Relaxed surfaces of LaSeI (R-3m)

Miller indices refer to the conventional cell with roughly a = 4.8 Å, c = 32.2 Å. A slab's termination, or an adsorbate's site, needn't be the most stable one. Unless it was free, the lattice is the bulk crystal's, which may come from another functional.

A (0001) slab (2 I, 2 La and 2 Se atoms), relaxed in r2SCAN+rVV10:
6
Lattice="4.8201 0 0 -2.4101 4.1744 0 0 0 23.2464" pbc="T T F"
I 0 0 7.696
La 0 2.783 9.656
Se 2.41 1.391 10.538
Se 0 2.783 12.709
La 2.41 1.391 13.591
I 0 0 15.551

A (0001) slab (4 I, 4 La and 4 Se atoms), relaxed in r2SCAN+rVV10 with the first 6 atoms held:
12
Lattice="4.8201 0 0 -2.4101 4.1744 0 0 0 33.7957" pbc="T T F"
Se 0 2.783 12.697
La 2.41 1.391 13.538
I 0 0 15.426
I 0 2.783 18.369
La 2.41 1.391 20.258
Se 0 0 21.099
I 0 0 7.674
La 0 2.783 9.634
Se 2.41 1.391 10.503
Se 2.41 1.391 23.293
La 0 0 24.161
I 0 2.783 26.122
